Relaxed structures from a DFT study of the reaction Si-CH3 + CH3OH → Si-OCH3 + CH4 of one molecule with one Si-CH3 bond in hydrogenated amorphous silicon carbonitride (SiCN:H) with 39% H (modelled as Si36N22C28H54)

They can include metastable forms, forms that only their symmetry keeps from distorting, and reference structures, such as a clean host or a free molecule. Many lattices were held, and may come from another functional. Learned potentials proposed many of the starting structures, and made any amorphous part.

A cell of the film with the gas or its products, at a minimum along the reaction's path (29 C, 58 H, 22 N, 1 O and 36 Si atoms), relaxed in r2SCAN+rVV10:
146
Lattice="11.5256 -0.1591 -0.205 -0.1579 11.5632 0.3042 -0.2046 0.3051 11.4798" pbc="T T T"
H 0.074 3.43 0.227
C 5.946 3.752 0.218
Si 0.535 8.682 0.236
H 10.614 8.855 0.173
Si 6.014 1.902 0.323
C 5.634 7.497 0.278
H 8.258 1.157 0.431
H 4.958 4.113 0.533
H 1.702 6.544 0.552
H 5.425 6.476 0.632
Si 10.931 5.519 0.66
H 6.69 4.229 0.869
C 0.037 3.928 1.206
N 2.337 1.99 1.457
N 5.799 10.277 1.506
H 10.749 3.268 1.552
N 1.352 9.34 1.649
Si 3.049 9.591 1.626
H 2.682 4.519 1.688
N 5.677 1.398 1.921
H 9.124 6.139 1.863
Si 5.719 8.552 1.862
H 7.969 8.328 1.971
Si 1.642 3.521 2.078
N 10.127 6.156 2.06
H 3.713 7.277 2.228
H 10.067 9.04 2.159
H 5.002 2.076 2.28
N 3.445 11.069 2.506
H 1.642 6.236 2.56
C 3.995 8.267 2.635
Si 2.589 0.797 2.738
H 7.701 5.261 2.712
N 7.22 8.271 2.663
Si 5.172 11.33 2.676
H 0.131 0.422 2.795
H 4.782 4.729 2.985
C 10.586 8.851 3.105
H 6.818 2.672 3.185
H 8.379 0.886 3.297
Si 0.747 9.657 3.261
H 9.181 3.413 3.547
Si 10.403 7.039 3.526
C 0.841 11.528 3.6
H 10.062 9.445 3.852
N 3.458 1.675 4.014
C 1.354 3.845 4.019
Si 1.632 5.737 3.954
C 6.385 2.797 4.176
Si 8.035 5.437 4.152
Si 7.734 0.049 4.345
Si 5.392 4.359 4.293
Si 7.736 8.471 4.292
H 0.841 0.112 4.374
Si 3.241 8.142 4.38
C 5.759 11.243 4.393
Si 5.141 1.375 4.549
C 9.18 3.88 4.549
N 1.577 8.696 4.459
C 8.863 7.026 4.556
C 0.113 6.316 4.841
N 2.996 6.418 4.782
N 8.329 10.066 4.76
Si 11.124 4.314 4.882
N 6.468 5.568 4.899
Si 2.7 2.925 5.076
N 6.342 8.314 5.254
Si 7.795 2.818 5.44
H 9.081 10.096 5.456
C 4.167 4.009 5.609
H 9.199 6.932 5.596
Si 5.549 9.803 5.638
N 7.882 1.059 5.849
Si 0.845 7.808 5.818
C 3.882 9.143 5.832
H 3.119 9.914 5.918
H 10.928 1.188 6.016
H 10.14 8.781 6.02
Si 6.184 6.812 6.074
Si 3.501 5.567 6.246
H 2.482 11.356 6.216
C 5.008 1.336 6.336
H -0.106 3.994 6.461
H 9.15 0.132 6.556
C 11.013 8.466 6.576
C 11.055 0.353 6.722
H 1.156 1.96 6.834
C 2.211 2.222 6.815
Si 3.311 0.697 6.871
Si 5.192 3.108 6.896
N 4.673 6.649 6.892
H 0.243 11.49 6.918
Si 6.56 0.628 6.979
C 7.036 3.577 6.982
H 7.181 4.655 7.021
O 9.756 11.085 7.03
H 7.262 6.734 7.097
N 2.015 7.689 7.168
H 10.658 7.736 7.319
Si 3.725 8.054 7.32
H -0.13 9.482 7.334
C 6.2 10.377 7.284
N 2.471 4.982 7.528
H 7.102 9.812 7.557
H 11.261 0.767 7.723
H 7.435 3.165 7.911
H 1.5 7.597 8.041
H 2.045 5.675 8.128
Si 2.707 3.406 8.223
N 4.4 3.044 8.442
N 6.486 1.236 8.618
Si 5.04 10.228 8.728
C 3.582 11.492 8.803
N 4.277 8.655 8.863
Si 4.774 1.476 9.095
H 9.259 10.954 9.172
H 1.049 8.845 9.369
H 9.728 1.039 9.456
H -0.053 10.198 9.563
Si 7.38 0.443 9.875
H 9.77 5.215 9.924
C 2.128 3.38 10.046
C 0.83 9.711 9.999
C 9.028 11.67 9.963
H 1.03 3.393 10.112
Si 2.306 10.854 10.146
C 6.116 10.512 10.24
H 2.467 4.372 10.397
N 1.746 0.634 10.648
H 8.965 6.645 10.582
H 0.565 6.835 10.555
H 3.023 7.199 10.581
Si 4.011 8.307 10.581
H 6.577 9.606 10.636
H 5.907 4.391 10.667
H 0.745 0.598 10.812
C 9.381 5.664 10.846
C 4.471 1.329 10.897
H 9.399 11.266 10.916
Si 2.645 1.962 11.245
H 8.554 5.029 11.188
N 7.28 1.493 11.252
H 6.401 7.729 11.254
C 3.386 9.907 11.327
Si 4.852 11.022 11.479
C 0.515 7.11 11.622

A cell of the film with the gas or its products, at a minimum along the reaction's path (29 C, 58 H, 22 N, 1 O and 36 Si atoms), relaxed in r2SCAN+rVV10:
146
Lattice="11.5256 -0.1591 -0.205 -0.1579 11.5632 0.3042 -0.2046 0.3051 11.4798" pbc="T T T"
H 8.563 5.068 0.13
H 10.615 9.095 0.145
H 0.068 3.648 0.188
C 5.967 3.919 0.172
C 5.645 7.678 0.241
Si 6.054 2.069 0.268
H 8.263 1.247 0.404
H 4.947 4.25 0.413
H 1.623 6.693 0.494
H 5.438 6.656 0.594
Si 10.869 5.693 0.683
H 6.641 4.402 0.889
C 0.026 4.112 1.184
N 2.356 2.197 1.42
H 10.753 3.415 1.517
N 5.826 10.456 1.467
H 2.668 4.732 1.649
N 1.366 9.529 1.608
Si 3.066 9.783 1.595
Si 5.739 8.733 1.827
N 5.753 1.572 1.875
H 9.108 6.256 1.948
Si 1.641 3.721 2.042
H 7.989 8.477 1.977
N 10.114 6.334 2.103
H 10.095 9.204 2.086
H 3.725 7.467 2.185
H 5.122 2.275 2.262
H 1.602 6.446 2.535
N 3.48 11.265 2.467
C 4.014 8.453 2.595
Si 5.217 11.514 2.645
H 0.161 0.63 2.723
Si 2.619 0.993 2.689
H 7.699 5.471 2.746
N 7.225 8.451 2.655
H 4.8 4.926 2.968
C 10.583 9.054 3.055
C 1.021 0.166 3.232
H 6.845 2.863 3.179
Si 0.752 9.855 3.21
H 8.447 1.031 3.329
Si 10.387 7.256 3.538
H 9.17 3.621 3.552
H 10.034 9.668 3.766
Si 1.615 5.938 3.926
N 3.469 1.865 3.976
C 1.347 4.048 3.982
C 6.393 2.985 4.163
Si 8.036 5.633 4.19
H 0.87 0.341 4.306
Si 5.395 4.543 4.28
Si 3.261 8.328 4.333
Si 7.722 8.645 4.292
Si 7.782 0.226 4.391
N 1.604 8.892 4.385
C 5.793 11.426 4.37
Si 5.152 1.558 4.525
C 9.177 4.075 4.56
C 8.86 7.228 4.581
N 2.988 6.609 4.747
C 0.109 6.531 4.842
N 8.337 10.219 4.808
Si 11.123 4.507 4.864
N 6.455 5.755 4.914
Si 2.683 3.104 5.038
N 6.312 8.495 5.232
Si 7.799 2.989 5.445
H 9.145 10.14 5.42
C 4.15 4.187 5.583
H 9.22 7.205 5.617
Si 5.535 9.994 5.612
Si 0.852 8.041 5.728
C 3.863 9.335 5.798
H 11.071 10.822 5.813
N 7.9 1.245 5.858
H 3.103 10.11 5.857
Si 6.147 7.006 6.074
O 11.084 8.758 6.077
Si 3.48 5.747 6.208
H 2.494 11.542 6.162
C 5.004 1.516 6.307
H -0.074 4.165 6.423
C 11.229 10.074 6.602
Si 3.305 0.876 6.831
H 1.11 2.052 6.778
C 2.16 2.376 6.769
Si 5.175 3.287 6.87
N 4.622 6.844 6.873
Si 6.569 0.814 6.951
C 7.016 3.762 6.974
H 7.155 4.841 7.004
H 10.868 6.214 7.053
H 7.207 6.942 7.117
N 1.94 7.954 7.13
H 0.696 10.394 7.242
Si 3.675 8.257 7.292
C 6.182 10.563 7.258
H 10.473 10.216 7.381
N 2.43 5.163 7.473
H 7.073 9.98 7.528
H 7.408 3.358 7.909
H 9.419 5.663 7.924
C 10.402 6.127 8.031
H 1.407 7.742 7.972
H 1.958 5.84 8.057
Si 2.659 3.579 8.174
N 4.352 3.22 8.4
H 10.284 7.121 8.47
N 6.451 1.43 8.585
H 11.025 5.5 8.674
Si 5.022 10.412 8.695
N 4.247 8.843 8.833
H 9.062 11.224 8.756
C 3.563 11.673 8.771
H 9.686 1.228 9.139
Si 4.749 1.658 9.06
C 9.149 0.294 9.342
H 1.024 9.039 9.329
H -0.047 10.407 9.579
Si 7.378 0.622 9.795
C 2.101 3.556 10.004
C 0.831 9.891 9.986
H 1.004 3.546 10.092
Si 2.309 11.036 10.127
H 9.373 5.065 10.212
C 6.118 10.692 10.195
H 2.425 4.556 10.347
H 0.443 7.026 10.53
H 9.496 11.333 10.468
N 1.756 0.814 10.637
H 6.001 4.582 10.645
H 8.865 6.718 10.579
H 3.009 7.391 10.578
Si 4.008 8.491 10.556
H 6.577 9.783 10.586
H 0.756 0.786 10.801
C 4.481 1.513 10.866
C 9.196 5.772 11.024
N 7.324 1.651 11.187
Si 2.655 2.154 11.213
H 6.407 7.91 11.207
C 3.4 10.095 11.299
Si 4.867 11.206 11.445
C 0.43 7.289 11.599
Si 0.32 9.173 11.694

A cell of the film after the reaction, with the volatile product taken out (28 C, 54 H, 22 N, 1 O and 36 Si atoms), relaxed in r2SCAN+rVV10:
141
Lattice="11.5256 -0.1591 -0.205 -0.1579 11.5632 0.3042 -0.2046 0.3051 11.4798" pbc="T T T"
H 0.064 3.625 0.202
C 6.019 3.914 0.167
C 5.629 7.676 0.247
H 10.612 9.063 0.152
Si 6.066 2.063 0.274
H 8.257 1.204 0.421
H 5.034 4.279 0.49
H 1.682 6.736 0.548
Si 10.912 5.709 0.649
H 5.419 6.654 0.599
H 6.771 4.387 0.81
C 0.028 4.118 1.183
N 2.348 2.197 1.435
H 10.742 3.455 1.528
N 5.814 10.452 1.476
N 1.355 9.547 1.618
Si 3.056 9.789 1.604
H 2.667 4.729 1.683
Si 5.72 8.729 1.834
N 5.754 1.569 1.881
H 9.104 6.199 1.91
H 7.967 8.429 1.98
Si 1.632 3.72 2.059
N 10.106 6.335 2.052
H 10.075 9.216 2.091
H 3.702 7.469 2.19
H 5.125 2.275 2.265
N 3.472 11.269 2.477
H 1.587 6.437 2.551
C 3.994 8.453 2.604
H 0.149 0.63 2.74
Si 2.608 0.993 2.703
H 7.688 5.457 2.741
N 7.205 8.44 2.659
Si 5.209 11.514 2.653
H 4.781 4.918 2.974
C 10.57 9.047 3.053
C 1.009 0.165 3.247
H 6.831 2.86 3.187
Si 0.737 9.855 3.221
H 8.432 1.029 3.332
Si 10.37 7.242 3.508
H 9.163 3.613 3.558
H 10.023 9.646 3.778
Si 1.597 5.93 3.941
N 3.456 1.862 3.991
C 1.329 4.041 4.004
C 6.38 2.982 4.17
Si 8.018 5.626 4.186
H 0.86 0.343 4.322
Si 5.38 4.539 4.285
Si 3.238 8.326 4.343
Si 7.71 8.64 4.292
Si 7.771 0.223 4.396
N 1.579 8.887 4.399
C 5.782 11.425 4.378
Si 5.14 1.556 4.535
C 9.162 4.071 4.564
C 8.848 7.219 4.563
C 0.081 6.526 4.841
N 2.966 6.607 4.76
N 8.326 10.215 4.806
Si 11.097 4.513 4.887
N 6.44 5.753 4.913
Si 2.671 3.102 5.053
N 6.303 8.494 5.239
Si 7.786 2.986 5.45
H 9.128 10.134 5.427
C 4.139 4.186 5.593
H 9.23 7.193 5.592
Si 5.524 9.992 5.617
Si 0.825 8.025 5.739
C 3.85 9.335 5.802
H 11.064 10.78 5.799
N 7.89 1.242 5.863
H 3.091 10.112 5.861
Si 6.136 7.004 6.076
O 11.057 8.724 6.118
Si 3.469 5.745 6.218
H 2.481 11.543 6.181
C 4.996 1.516 6.318
H -0.111 4.199 6.461
C 11.207 10.054 6.609
Si 3.296 0.879 6.845
H 1.103 2.055 6.799
C 2.153 2.378 6.787
Si 5.168 3.288 6.878
N 4.611 6.846 6.878
Si 6.561 0.812 6.958
C 7.009 3.761 6.98
H 7.156 4.839 7.01
H 7.199 6.935 7.116
N 1.927 7.946 7.135
Si 3.662 8.257 7.295
H 0.673 10.378 7.253
C 6.171 10.561 7.263
H 10.447 10.224 7.377
N 2.424 5.164 7.491
H 7.06 9.976 7.534
H 7.402 3.357 7.913
H 1.398 7.766 7.986
H 1.983 5.85 8.089
Si 2.657 3.581 8.191
N 4.352 3.221 8.411
N 6.449 1.426 8.594
Si 5.012 10.412 8.7
H 9.044 11.206 8.748
N 4.232 8.845 8.836
C 3.558 11.677 8.783
H 9.68 1.207 9.131
Si 4.747 1.66 9.07
C 9.141 0.275 9.336
H 0.992 9.063 9.328
H -0.061 10.44 9.599
Si 7.374 0.61 9.799
H 9.775 5.465 9.886
C 2.109 3.566 10.024
C 0.816 9.913 9.993
H 1.013 3.57 10.114
Si 2.302 11.044 10.134
C 6.107 10.685 10.202
H 2.448 4.562 10.362
H 9.492 11.31 10.456
N 1.755 0.824 10.647
H 5.972 4.554 10.615
H 8.879 6.798 10.624
H 0.547 7.027 10.551
H 3.004 7.389 10.573
Si 3.997 8.492 10.559
H 6.564 9.775 10.592
H 0.756 0.794 10.82
C 9.365 5.836 10.833
C 4.482 1.517 10.877
H 8.589 5.127 11.144
N 7.33 1.632 11.196
Si 2.655 2.16 11.228
H 6.394 7.906 11.218
C 3.389 10.097 11.307
Si 4.859 11.205 11.453
C 0.497 7.305 11.617
Si 0.326 9.182 11.7

A cell of the film after the reaction, with the volatile product taken out (28 C, 54 H, 22 N, 1 O and 36 Si atoms), relaxed in r2SCAN+rVV10:
141
Lattice="11.5256 -0.1591 -0.205 -0.1579 11.5632 0.3042 -0.2046 0.3051 11.4798" pbc="T T T"
C 6.065 3.837 0.147
H 10.663 8.985 0.129
H 0.109 3.547 0.181
C 5.682 7.6 0.226
Si 6.113 1.986 0.252
H 8.31 1.136 0.395
H 5.075 4.199 0.457
H 1.734 6.659 0.526
Si 10.963 5.633 0.628
H 5.473 6.577 0.578
H 6.805 4.309 0.805
C 0.075 4.04 1.161
N 2.398 2.119 1.411
H 10.79 3.378 1.508
N 5.864 10.376 1.452
N 1.407 9.468 1.595
Si 3.107 9.711 1.581
H 2.714 4.651 1.658
Si 5.773 8.654 1.812
N 5.802 1.493 1.859
H 9.154 6.138 1.883
Si 1.681 3.641 2.036
N 10.158 6.259 2.032
H 8.021 8.382 1.957
H 10.122 9.144 2.075
H 5.171 2.198 2.242
H 3.755 7.391 2.168
H 1.637 6.358 2.528
N 3.522 11.191 2.454
C 4.047 8.376 2.582
N 7.259 8.371 2.636
Si 5.259 11.437 2.63
H 0.199 0.552 2.72
Si 2.658 0.915 2.68
H 7.74 5.381 2.718
H 4.832 4.839 2.951
C 10.622 8.971 3.034
C 1.061 0.088 3.226
H 6.883 2.781 3.164
Si 0.789 9.778 3.198
H 8.483 0.95 3.309
H 9.214 3.534 3.536
Si 10.421 7.165 3.488
H 10.08 9.568 3.766
Si 1.647 5.852 3.918
N 3.507 1.785 3.968
C 1.379 3.963 3.981
C 6.431 2.904 4.148
Si 8.07 5.548 4.163
H 0.915 0.264 4.3
Si 5.431 4.46 4.262
Si 3.29 8.248 4.32
Si 7.762 8.564 4.271
Si 7.821 0.146 4.374
N 1.631 8.808 4.376
C 5.832 11.347 4.355
Si 5.191 1.478 4.512
C 9.213 3.994 4.542
C 8.899 7.141 4.542
N 3.017 6.529 4.737
C 0.133 6.449 4.82
N 8.379 10.138 4.787
Si 11.148 4.435 4.865
N 6.491 5.675 4.889
Si 2.721 3.024 5.03
N 6.355 8.416 5.216
Si 7.837 2.909 5.428
H 9.168 10.055 5.423
C 4.189 4.108 5.569
H 9.279 7.114 5.571
Si 5.575 9.913 5.595
Si 0.878 7.947 5.717
N 7.941 1.164 5.841
C 3.902 9.256 5.779
H 3.143 10.033 5.839
H 11.12 10.704 5.766
Si 6.188 6.925 6.053
O 11.112 8.649 6.098
Si 3.52 5.667 6.195
H 2.534 11.464 6.155
C 5.046 1.438 6.294
H -0.06 4.122 6.439
C 11.265 9.982 6.58
Si 3.347 0.8 6.821
H 1.153 1.976 6.776
C 2.203 2.299 6.764
Si 6.611 0.735 6.936
Si 5.218 3.21 6.855
N 4.663 6.767 6.855
C 7.059 3.683 6.957
H 7.205 4.761 6.987
H 7.25 6.855 7.093
N 1.979 7.867 7.113
H 0.732 10.309 7.221
C 6.222 10.483 7.24
Si 3.714 8.178 7.273
H 10.507 10.158 7.349
N 2.475 5.085 7.466
H 7.111 9.899 7.513
H 7.452 3.279 7.891
H 1.448 7.69 7.964
H 2.03 5.771 8.062
Si 2.707 3.503 8.167
N 4.401 3.143 8.387
N 6.499 1.349 8.571
Si 5.062 10.334 8.678
H 9.102 11.169 8.706
N 4.285 8.766 8.814
C 3.608 11.599 8.759
Si 4.797 1.582 9.047
H 9.74 1.136 9.159
C 9.192 0.2 9.319
H 1.051 8.982 9.307
H -0.007 10.356 9.57
Si 7.424 0.533 9.777
H 9.821 5.36 9.876
C 2.158 3.487 10
C 0.869 9.832 9.969
H 1.062 3.493 10.091
Si 2.353 10.966 10.111
C 6.158 10.608 10.178
H 2.498 4.484 10.338
H 9.528 11.198 10.423
H 0.598 6.948 10.529
Si 4.049 8.414 10.537
N 1.805 0.745 10.623
H 6.033 4.481 10.599
H 8.97 6.745 10.571
H 3.057 7.31 10.553
H 6.615 9.698 10.569
H 0.806 0.715 10.795
C 9.419 5.772 10.809
C 4.531 1.439 10.853
H 8.614 5.102 11.134
N 7.378 1.556 11.174
Si 2.704 2.081 11.204
H 6.447 7.831 11.197
C 3.44 10.019 11.284
Si 4.91 11.128 11.43
C 0.548 7.227 11.595
Si 0.378 9.103 11.677

A cell of the film after the gas was taken out (28 C, 54 H, 22 N and 36 Si atoms), relaxed in r2SCAN+rVV10:
140
Lattice="11.5256 -0.1591 -0.205 -0.1579 11.5632 0.3042 -0.2046 0.3051 11.4798" pbc="T T T"
H 0.074 3.43 0.238
C 6.027 3.72 0.198
C 0.716 6.807 0.17
Si 0.545 8.685 0.247
H 10.626 8.877 0.171
Si 6.073 1.869 0.307
C 5.641 7.485 0.292
H 8.27 1.017 0.453
H 5.036 4.085 0.501
H 1.697 6.548 0.583
H 5.432 6.463 0.644
Si 10.928 5.516 0.685
H 6.765 4.192 0.857
C 0.033 3.924 1.218
N 2.342 1.995 1.477
N 5.815 10.263 1.515
H 10.743 3.263 1.559
Si 3.063 9.595 1.641
H 2.671 4.529 1.721
N 1.363 9.347 1.656
N 5.752 1.38 1.914
H 9.121 6.05 1.927
Si 5.726 8.541 1.877
H 7.977 8.301 2.005
Si 1.635 3.523 2.101
N 10.125 6.135 2.094
H 10.107 8.985 2.11
H 3.71 7.277 2.233
H 5.119 2.087 2.291
N 3.467 11.077 2.513
H 1.596 6.242 2.595
C 4 8.262 2.647
H 7.691 5.271 2.743
N 7.221 8.261 2.691
Si 5.202 11.327 2.686
H 0.141 0.422 2.798
Si 2.599 0.795 2.75
H 4.767 4.724 3.005
C 10.582 8.841 3.087
H 6.822 2.671 3.215
H 8.404 0.876 3.343
Si 0.748 9.654 3.263
H 9.168 3.42 3.584
Si 10.391 7.036 3.55
C 0.846 11.523 3.608
H 10.017 9.462 3.778
N 3.449 1.669 4.033
C 1.331 3.851 4.044
Si 1.606 5.741 3.989
C 6.372 2.795 4.199
Si 8.017 5.437 4.187
Si 5.373 4.35 4.315
Si 7.725 8.468 4.322
H 0.845 0.112 4.382
Si 7.751 0.062 4.406
Si 3.242 8.131 4.388
C 5.772 11.24 4.41
N 1.582 8.69 4.451
Si 5.133 1.368 4.571
C 9.16 3.888 4.585
C 8.854 7.028 4.59
N 2.984 6.412 4.799
N 8.328 10.063 4.802
Si 11.1 4.321 4.921
N 6.444 5.568 4.921
C 0.094 6.336 4.893
Si 2.67 2.91 5.097
N 6.328 8.314 5.275
H 9.162 10.069 5.384
Si 7.782 2.807 5.475
C 4.141 3.994 5.63
H 9.195 6.928 5.628
Si 5.533 9.806 5.652
Si 0.836 7.854 5.827
C 3.868 9.137 5.843
N 7.888 1.062 5.883
H 3.104 9.907 5.92
H 10.106 8.755 5.951
Si 6.16 6.811 6.095
H 2.464 11.334 6.238
Si 3.481 5.555 6.263
C 4.996 1.321 6.353
H -0.121 3.997 6.495
C 11.052 8.72 6.479
H 1.107 1.862 6.845
C 2.158 2.183 6.831
H -0.097 9.897 6.848
Si 3.297 0.679 6.885
Si 5.169 3.094 6.913
N 4.647 6.643 6.91
Si 6.568 0.626 6.988
C 7.008 3.576 7.007
H 7.146 4.654 7.038
H 7.236 6.734 7.121
N 1.987 7.709 7.186
Si 3.705 8.052 7.336
C 6.186 10.375 7.295
N 2.442 4.967 7.536
H 10.834 8.29 7.465
H 7.079 9.793 7.561
H 7.407 3.173 7.939
H 1.995 5.653 8.13
H 1.472 7.587 8.055
Si 2.666 3.384 8.234
N 4.36 3.026 8.449
N 6.46 1.236 8.627
Si 5.031 10.22 8.736
H 9.072 11.037 8.759
C 3.574 11.481 8.819
N 4.267 8.647 8.876
Si 4.758 1.464 9.105
H 9.693 1.026 9.18
H 1.084 8.843 9.382
H -0.031 10.187 9.561
C 8.998 11.65 9.665
Si 7.389 0.419 9.829
H 9.775 5.25 9.936
C 0.846 9.704 10.01
C 2.116 3.368 10.066
H 1.02 3.373 10.154
C 6.123 10.495 10.239
Si 2.317 10.85 10.166
H 2.453 4.365 10.406
H 9.506 11.108 10.474
H 6 4.36 10.649
H 8.948 6.651 10.629
H 0.563 6.829 10.586
H 3.023 7.193 10.606
Si 4.015 8.298 10.597
H 6.581 9.585 10.628
N 1.764 0.625 10.681
H 0.762 0.601 10.835
C 4.489 1.321 10.912
C 9.38 5.671 10.868
N 7.34 1.439 11.23
H 8.564 5.016 11.194
Si 2.659 1.961 11.269
H 6.408 7.717 11.268
C 3.399 9.901 11.342
Si 4.869 11.012 11.488

A cell of the film with the gas or its products, at a minimum along the reaction's path (29 C, 58 H, 22 N, 1 O and 36 Si atoms), relaxed in r2SCAN+rVV10:
146
Lattice="11.2074 -0.1609 0 -0.1613 11.5685 -0.4409 -0.002 -0.445 11.0987" pbc="T T T"
C 5.533 8.432 -0.275
C 1.064 8.145 -0.117
Si 3.717 2.221 -0.049
H 0.15 8.707 0.136
N 3.317 3.906 0.189
N 8.086 6.895 0.191
N 6.542 11.041 0.223
C 5.605 2.456 0.324
Si 4.645 6.936 0.383
Si 7.432 5.327 0.528
H 6.264 0.378 0.697
N 5.684 5.532 0.672
H 10.073 10.704 0.675
H 1.62 7.949 0.794
N 9.065 10.644 0.793
Si 2.86 11.111 0.816
H 8.637 7.337 0.919
Si 4.854 4.068 1.047
Si 5.798 9.73 0.984
H 5.867 1.88 1.221
N 3.183 1.276 1.3
H 0.64 11.336 1.398
N 4.294 10.32 1.641
H 3.097 8.193 1.824
H 0.347 2.244 1.88
C 3.717 7.305 1.932
N 7.063 9.185 2.014
H 1.138 9.762 2.049
C 1.427 10.815 1.95
C 8.081 4.707 2.166
H 9.176 4.664 2.176
H 3.076 6.446 2.157
Si 8.565 9.959 2.339
H 7.712 3.689 2.361
H 0.449 4.792 2.48
H 6.926 8.308 2.511
H 10.462 11.108 2.58
C 4.249 3.706 2.746
H 9.524 8.863 2.66
H 4.379 7.482 2.777
Si 3.488 2.005 2.908
H 3.512 4.482 2.986
H 7.745 5.342 2.995
H 5.765 1.333 3.293
Si 0.477 2.596 3.32
Si 4.485 10.812 3.311
N 0.558 4.314 3.37
H 5.027 3.751 3.51
H 1.385 7.286 3.671
C 4.813 1.051 3.763
H 5.837 7.534 3.842
N 8.498 10.938 3.885
H 9.436 2.248 4.002
Si 1.774 -0.094 4.142
C 2.01 1.82 4.071
H 3.962 6.184 4.132
N 10.32 1.795 4.232
N 2.998 10.601 4.227
Si 10.242 0.059 4.329
N 5.84 10.174 4.272
H 7.202 2 4.661
H 9.492 5.776 4.653
C 1.42 6.907 4.703
Si 0.611 5.214 4.841
N 0.249 11.22 4.808
H 5.212 4.759 4.889
Si 5.781 8.552 4.926
Si 7.148 11.17 4.993
Si 3.225 6.873 5.187
H 0.85 7.623 5.31
H 8.233 8.301 5.29
C 10.082 5.322 5.461
Si 5.03 1.366 5.58
C 6.89 1.452 5.559
H 9.606 4.372 5.729
Si 2.249 2.624 5.81
C 4.079 8.467 5.75
N 1.579 4.245 5.914
C 7.365 8.046 5.916
Si 3.435 10.257 5.858
H 7.357 4.642 6.009
H 7.312 6.951 5.998
Si 4.935 4.461 6.31
H 10.024 5.993 6.324
C 4.062 2.74 6.407
H 9.566 2.009 6.556
N 4.709 -0.002 6.687
C 6.759 4.24 6.839
C 3.742 5.887 6.801
H 0.212 2.251 6.85
C 7.325 10.744 6.888
Si 0.77 -0.043 6.957
C 1.167 1.763 7.093
Si 7.267 2.433 7.099
C 2.092 10.506 7.127
Si 2.124 5.112 7.322
H 1.648 9.519 7.287
Si 4.23 7.591 7.374
H 10.176 9.808 7.418
C 9.015 1.963 7.502
Si 7.224 8.952 7.544
H 1.2 6.252 7.551
C 10.367 10.873 7.621
H 7.015 4.843 7.717
Si 5.884 -0.082 7.981
N 5.706 8.218 8.013
H 10.331 4.765 8.107
Si 8.866 0.212 8.201
Si 4.484 2.365 8.237
H 9.541 2.563 8.254
C 6.178 1.685 8.43
H 10.813 10.884 8.632
N 2.045 4.066 8.742
H 0.729 8.836 8.714
Si 2.988 11.116 8.732
Si 1.618 2.343 8.782
H 10.722 6.373 8.773
N 3.295 8.206 8.753
N 4.674 3.949 8.912
C 4.8 10.68 8.948
C 10.242 5.409 8.991
H 6.948 6.329 9.148
H 9.189 5.596 9.191
H 9.151 8.664 9.225
C 3.167 1.411 9.306
H 7.829 4.13 9.328
H 5.591 4.189 9.277
Si 4.832 8.872 9.344
C 8.075 8.897 9.311
H 3.298 6.707 9.627
Si 1.868 8.707 9.654
H 0.504 2.158 9.754
Si 3.328 4.415 9.872
H 0.467 4.609 9.865
C 8.392 0.535 10.037
Si 6.992 1.942 10.113
O 10.801 4.785 10.142
Si 7.22 7.409 10.135
N 2.403 10.276 10.243
H 5.177 -0.266 10.26
C 7.873 3.613 10.294
H 8.952 3.448 10.44
N 3.45 6.003 10.353
H 9.293 1.013 10.464
Si 8.031 10.469 10.505
H 0.735 6.732 10.593
